Relaxed surfaces of NiB (Cmcm)

Miller indices refer to the conventional cell with roughly a = 2.9 Å, b = 7.3 Å, c = 2.9 Å. A slab's termination, or an adsorbate's site, needn't be the most stable one. Unless it was free, the lattice is the bulk crystal's, which may come from another functional.

A (111) slab (10 B and 10 Ni atoms), relaxed in r2SCAN:
20
Lattice="3.9341 0 0 -1.0816 4.0156 0 0 0 22.7069" pbc="T T F"
B -0.074 3.799 7.064
Ni 0.95 1.86 7.234
Ni 2.921 0.239 7.547
B 2.899 2.413 7.527
B -0.117 1.586 8.926
Ni -0.102 3.73 9.181
Ni 1.861 2.115 9.571
B 2.919 0.241 9.715
B 2.769 3.419 10.996
Ni -0.087 1.548 11.121
Ni 0.777 3.936 11.585
B 1.855 2.064 11.711
B 2.787 1.227 12.992
Ni 2.762 3.369 13.135
Ni 0.792 1.753 13.525
B 0.807 3.897 13.781
Ni 2.784 1.229 15.16
B 1.725 3.071 15.18
Ni -0.26 3.624 15.473
B 0.763 1.685 15.642

A (111) slab with H added as an adsorbate (30 B, 1 H and 30 Ni atoms), relaxed in r2SCAN with the first 30 atoms held:
61
Lattice="-5.0157 4.0156 0 -6.7867 -4.0156 0 0 0 22.7069" pbc="T T F"
B -10.795 -0.217 5.814
B -6.861 -0.217 5.814
B -2.926 -0.217 5.814
Ni -5.837 -2.155 5.984
Ni -6.918 1.86 5.984
Ni -2.984 1.86 5.984
B -7.822 -1.602 6.277
B -3.888 -1.602 6.277
Ni -8.882 0.239 6.297
Ni -4.948 0.239 6.297
Ni -1.013 0.239 6.297
B -4.969 2.413 6.277
B -6.904 -2.429 7.676
B -7.985 1.586 7.676
B -4.051 1.586 7.676
Ni -10.823 -0.285 7.931
Ni -6.889 -0.285 7.931
Ni -2.955 -0.285 7.931
Ni -8.86 -1.901 8.321
Ni -4.925 -1.901 8.321
Ni -6.007 2.115 8.321
B -8.884 0.241 8.465
B -4.95 0.241 8.465
B -1.016 0.241 8.465
B -7.952 -0.596 9.746
B -4.018 -0.596 9.746
B -5.099 3.419 9.746
Ni -6.874 -2.468 9.871
Ni -7.956 1.548 9.871
Ni -4.021 1.548 9.871
Ni -9.941 -0.078 10.343
Ni -6.015 -0.083 10.336
Ni -2.074 -0.085 10.332
B -4.929 -1.952 10.456
B -8.861 -1.95 10.456
B -6.018 2.061 10.463
B -7.929 -2.805 11.729
B -9.004 1.225 11.748
B -5.078 1.22 11.735
Ni -4.017 -0.657 11.881
Ni -7.959 -0.65 11.898
Ni -5.107 3.349 11.883
Ni -6.004 -2.269 12.244
Ni -3.124 1.74 12.243
Ni -7.065 1.719 12.333
B -9.926 -0.127 12.523
B -5.979 -0.132 12.521
B -2.033 -0.129 12.53
Ni -5.033 1.23 13.844
Ni -7.938 -2.785 13.9
B -9.009 -0.958 13.895
B -5.055 -0.938 13.926
Ni -9.064 1.24 13.874
B -6.161 3.052 13.928
Ni -10.986 -0.39 14.211
Ni -7.058 -0.402 14.218
Ni -3.118 -0.376 14.214
B -6.036 -2.318 14.38
B -3.164 1.685 14.385
B -7.085 1.714 14.503
H -7.147 0.92 15.481

A (111) slab with Cl added as an adsorbate (30 B, 1 Cl and 30 Ni atoms), relaxed in r2SCAN with the first 30 atoms held:
61
Lattice="-5.0157 4.0156 0 -6.7867 -4.0156 0 0 0 22.7069" pbc="T T F"
B -10.795 -0.217 5.814
B -6.861 -0.217 5.814
B -2.926 -0.217 5.814
Ni -5.837 -2.155 5.984
Ni -6.918 1.86 5.984
Ni -2.984 1.86 5.984
B -7.822 -1.602 6.277
B -3.888 -1.602 6.277
Ni -8.882 0.239 6.297
Ni -4.948 0.239 6.297
Ni -1.013 0.239 6.297
B -4.969 2.413 6.277
B -6.904 -2.429 7.676
B -7.985 1.586 7.676
B -4.051 1.586 7.676
Ni -10.823 -0.285 7.931
Ni -6.889 -0.285 7.931
Ni -2.955 -0.285 7.931
Ni -8.86 -1.901 8.321
Ni -4.925 -1.901 8.321
Ni -6.007 2.115 8.321
B -8.884 0.241 8.465
B -4.95 0.241 8.465
B -1.016 0.241 8.465
B -7.952 -0.596 9.746
B -4.018 -0.596 9.746
B -5.099 3.419 9.746
Ni -6.874 -2.468 9.871
Ni -7.956 1.548 9.871
Ni -4.021 1.548 9.871
Ni -9.945 -0.08 10.338
Ni -6.014 -0.083 10.337
Ni -2.073 -0.082 10.329
B -4.93 -1.953 10.451
B -8.86 -1.947 10.458
B -6.024 2.061 10.471
B -7.929 -2.801 11.73
B -9.002 1.226 11.739
B -5.073 1.219 11.736
Ni -4.014 -0.657 11.879
Ni -7.956 -0.645 11.902
Ni -5.109 3.348 11.891
Ni -5.997 -2.276 12.244
Ni -3.122 1.745 12.248
Ni -7.056 1.724 12.332
B -9.922 -0.12 12.518
B -5.975 -0.128 12.524
B -2.036 -0.129 12.528
Ni -9.047 1.266 13.849
Ni -7.934 -2.776 13.896
B -8.999 -0.943 13.892
B -5.046 -0.929 13.923
Ni -5.046 1.244 13.85
B -6.154 3.067 13.919
Ni -10.976 -0.383 14.214
Ni -7.047 -0.384 14.213
Ni -3.109 -0.359 14.216
B -6.023 -2.314 14.368
B -3.165 1.704 14.388
B -7.084 1.762 14.652
Cl -7.135 1.102 16.351
